Relaxed structures: P42/nmc ZrO2(100) on Cmc21 Bi2GeO5(100)

3 cells of ZrO2(100) on 2 of Bi2GeO5(100), with [001] along [001]; the film is strained by +3.0% and +1.7% in the plane and −1.2% along its normal. The learned potential PET-MAD placed the film on the substrate, for up to three pairs of terminations. DFT then relaxed up to 6 Å on each side of the interface, with the rest of the substrate held and the rest of the film rigid, and the same atoms of each slab alone.

The interface (24 Bi, 12 Ge, 126 O and 33 Zr atoms), relaxed in r2SCAN+rVV10:
195
Lattice="5.356 0 0 0 10.9673 0 0 0 56" pbc="T T F"
O 4.488 0.635 6.642
O 1.809 4.865 6.64
O 4.488 6.119 6.642
O 1.809 10.349 6.64
Bi 2.648 1.027 7.534
Bi 5.326 4.469 7.529
Bi 2.648 6.511 7.534
Bi 5.326 9.953 7.529
O 0.733 0.476 9.021
O 3.412 5.014 9.019
O 0.733 5.96 9.021
O 3.412 10.497 9.019
O 3.947 2.351 9.853
O 1.27 3.139 9.851
O 3.947 7.835 9.853
O 1.27 8.623 9.851
Ge 0.226 1.696 10.14
Ge 2.904 3.795 10.138
Ge 0.226 7.18 10.14
Ge 2.904 9.279 10.138
O 0.362 1.156 11.787
O 3.04 4.335 11.785
O 0.362 6.64 11.787
O 3.04 9.819 11.785
Bi 2.695 1.226 12.785
Bi 0.017 4.258 12.785
Bi 2.695 6.71 12.785
Bi 0.017 9.741 12.785
O 4.139 0.052 14.055
O 1.461 2.69 14.084
O 4.139 2.794 14.084
O 1.461 5.431 14.055
O 4.139 5.536 14.055
O 1.461 8.173 14.084
O 4.139 8.278 14.084
O 1.461 10.915 14.055
Bi 0.017 1.516 15.354
Bi 2.695 3.968 15.354
Bi 0.017 6.999 15.354
Bi 2.695 9.451 15.354
O 3.13 1.806 16.468
O 0.452 3.678 16.468
O 3.13 7.29 16.468
O 0.452 9.161 16.468
O 1.132 0.492 17.988
Ge 2.844 1.027 17.988
Ge 0.166 4.457 17.988
O 3.81 4.992 17.988
O 1.132 5.975 17.988
Ge 2.844 6.511 17.988
Ge 0.166 9.94 17.988
O 3.81 10.476 17.988
O 3.13 1.806 19.508
O 0.452 3.678 19.508
O 3.13 7.29 19.508
O 0.452 9.161 19.508
Bi 0.017 1.516 20.621
Bi 2.695 3.968 20.621
Bi 0.017 6.999 20.621
Bi 2.695 9.451 20.621
O 4.139 0.052 21.92
O 1.461 2.69 21.891
O 4.139 2.794 21.891
O 1.461 5.431 21.92
O 4.139 5.536 21.92
O 1.461 8.173 21.891
O 4.139 8.278 21.891
O 1.461 10.915 21.92
Bi 2.695 1.226 23.19
Bi 0.017 4.258 23.19
Bi 2.695 6.71 23.19
Bi 0.017 9.741 23.19
O 3.139 4.492 24.161
O 0.346 0.945 24.251
O 3.023 9.981 24.259
O 0.677 6.358 24.594
O 1.095 3.272 25.621
Ge 0.12 1.767 25.741
Ge 2.789 3.808 25.705
O 3.985 7.832 25.741
O 3.802 2.338 25.872
Ge 2.995 9.307 25.869
Ge 0.29 7.275 26.014
O 1.31 8.738 26.195
O 3.016 4.762 27.123
O 3.518 10.331 27.152
O 0.64 1.152 27.269
O 0.269 6.467 27.588
Bi 5.143 4.415 27.908
Bi 0.044 10.434 28.365
Bi 2.605 2.095 29.405
O 4.22 0.633 29.665
O 1.228 4.202 29.733
O 4.041 4.704 29.68
Bi 2.309 6.057 29.688
O 1.365 0.566 29.962
O 0.701 6.205 31.342
O 3.236 2.673 31.371
Zr 5.197 0.365 31.514
Zr 5.072 4.187 31.505
O 3.355 6.495 31.508
O 0.921 9.525 31.499
O 3.764 9.573 31.51
O 0.486 2.372 31.763
Zr 5.054 7.941 31.886
Zr 2.201 2.362 33.144
O 1.311 4.314 33.148
Zr 2.455 9.726 33.056
O 1.265 0.481 33.232
O 3.882 0.639 33.165
O 3.991 4.487 33.209
Zr 2.327 6.078 33.297
O 1.223 7.903 33.401
O 3.874 7.939 33.492
Zr 4.851 0.579 35.036
O 0.522 2.428 34.972
O 3.194 2.515 34.988
O 3.133 9.902 35.023
Zr 4.897 4.239 35.061
O 0.613 6.048 35.079
O 3.271 6.05 35.098
Zr 5.02 7.888 35.184
O 0.438 9.758 35.2
O 1.189 0.62 36.823
O 3.861 0.621 36.823
Zr 2.186 2.447 36.824
O 1.189 4.276 36.823
O 3.861 4.277 36.823
Zr 2.186 6.103 36.824
O 1.189 7.932 36.823
O 3.861 7.933 36.823
Zr 2.186 9.759 36.824
Zr 4.895 0.616 38.601
O 0.539 2.442 38.598
O 3.223 2.438 38.6
Zr 4.895 4.272 38.601
O 0.539 6.098 38.598
O 3.223 6.094 38.6
Zr 4.895 7.927 38.601
O 0.539 9.754 38.598
O 3.223 9.75 38.6
O 1.189 0.62 40.375
O 3.861 0.621 40.376
Zr 2.186 2.447 40.376
O 1.189 4.276 40.375
O 3.861 4.277 40.376
Zr 2.186 6.103 40.376
O 1.189 7.932 40.375
O 3.861 7.933 40.376
Zr 2.186 9.759 40.376
Zr 4.895 0.616 42.153
O 0.539 2.442 42.151
O 3.223 2.438 42.152
Zr 4.895 4.272 42.153
O 0.539 6.098 42.151
O 3.223 6.094 42.152
Zr 4.895 7.927 42.153
O 0.539 9.754 42.151
O 3.223 9.75 42.152
O 1.189 0.62 43.927
O 3.861 0.621 43.928
Zr 2.186 2.447 43.928
O 1.189 4.276 43.927
O 3.861 4.277 43.928
Zr 2.186 6.103 43.928
O 1.189 7.932 43.927
O 3.861 7.933 43.928
Zr 2.186 9.759 43.928
Zr 4.968 0.624 45.574
O 0.523 2.449 45.566
Zr 4.968 4.279 45.574
O 0.523 6.105 45.566
Zr 4.968 7.935 45.574
O 0.523 9.761 45.566
O 3.224 2.445 45.746
O 3.224 6.101 45.746
O 3.224 9.757 45.746
O 4.149 0.62 47.491
O 4.149 4.275 47.491
O 4.149 7.931 47.491
O 1.54 0.618 47.551
O 1.54 4.274 47.551
O 1.54 7.929 47.551
Zr 2.725 2.446 47.812
Zr 2.725 6.101 47.812
Zr 2.725 9.757 47.812
Zr 0.114 0.618 49.007
Zr 0.114 4.274 49.007
Zr 0.114 7.93 49.007
O 4.116 2.449 49.299
O 4.116 6.104 49.299
O 4.116 9.76 49.299
O 1.233 2.446 49.352
O 1.233 6.102 49.352
O 1.233 9.758 49.352

The strained slab of P42/nmc ZrO2(100) alone (66 O and 33 Zr atoms), relaxed in r2SCAN+rVV10:
99
Lattice="5.356 0 0 0 10.9673 0 0 0 32" pbc="T T F"
O 1.241 2.446 7.039
O 1.241 6.102 7.039
O 1.241 9.758 7.039
O 4.119 2.447 7.092
O 4.119 6.103 7.092
O 4.119 9.759 7.092
Zr 0.111 0.618 7.376
Zr 0.111 4.274 7.376
Zr 0.111 7.93 7.376
Zr 2.722 2.446 8.573
Zr 2.722 6.102 8.573
Zr 2.722 9.758 8.573
O 1.517 0.618 8.845
O 1.517 4.274 8.845
O 1.517 7.93 8.845
O 4.128 0.619 8.881
O 4.128 4.275 8.881
O 4.128 7.931 8.881
O 3.229 2.448 10.629
O 3.229 6.104 10.629
O 3.229 9.76 10.629
Zr 4.973 0.615 10.793
O 0.526 2.444 10.803
Zr 4.973 4.271 10.793
O 0.526 6.1 10.803
Zr 4.973 7.926 10.793
O 0.526 9.756 10.803
O 1.192 0.618 12.444
O 3.864 0.619 12.444
Zr 2.189 2.445 12.445
O 1.192 4.273 12.444
O 3.864 4.275 12.444
Zr 2.189 6.101 12.445
O 1.192 7.929 12.444
O 3.864 7.931 12.444
Zr 2.189 9.757 12.445
Zr 4.898 0.614 14.222
O 0.542 2.44 14.219
O 3.226 2.436 14.221
Zr 4.898 4.269 14.222
O 0.542 6.096 14.219
O 3.226 6.092 14.221
Zr 4.898 7.925 14.222
O 3.226 9.748 14.221
O 0.542 9.751 14.219
O 1.192 0.618 15.996
O 3.864 0.619 15.996
Zr 2.189 2.445 15.997
O 1.192 4.273 15.996
O 3.864 4.275 15.996
Zr 2.189 6.101 15.997
O 1.192 7.929 15.996
O 3.864 7.931 15.996
Zr 2.189 9.757 15.997
Zr 4.898 0.614 17.774
O 0.542 2.44 17.771
O 3.226 2.436 17.773
Zr 4.898 4.269 17.774
O 0.542 6.096 17.771
O 3.226 6.092 17.773
Zr 4.898 7.925 17.774
O 3.226 9.748 17.773
O 0.542 9.751 17.771
O 1.192 0.618 19.548
O 3.864 0.619 19.549
Zr 2.189 2.445 19.549
O 1.192 4.273 19.548
O 3.864 4.275 19.549
Zr 2.189 6.101 19.549
O 1.192 7.929 19.548
O 3.864 7.931 19.549
Zr 2.189 9.757 19.549
Zr 4.971 0.621 21.195
O 0.526 2.447 21.187
Zr 4.971 4.277 21.195
O 0.526 6.103 21.187
Zr 4.971 7.933 21.195
O 0.526 9.758 21.187
O 3.227 2.443 21.367
O 3.227 6.099 21.367
O 3.227 9.754 21.367
O 4.152 0.617 23.111
O 4.152 4.273 23.111
O 4.152 7.929 23.111
O 1.543 0.616 23.171
O 1.543 4.271 23.171
O 1.543 7.927 23.171
Zr 2.728 2.443 23.433
Zr 2.728 6.099 23.433
Zr 2.728 9.755 23.433
Zr 0.117 0.616 24.628
Zr 0.117 4.272 24.628
Zr 0.117 7.928 24.628
O 4.119 2.446 24.92
O 4.119 6.102 24.92
O 4.119 9.758 24.92
O 1.236 2.444 24.973
O 1.236 6.099 24.973
O 1.236 9.755 24.973
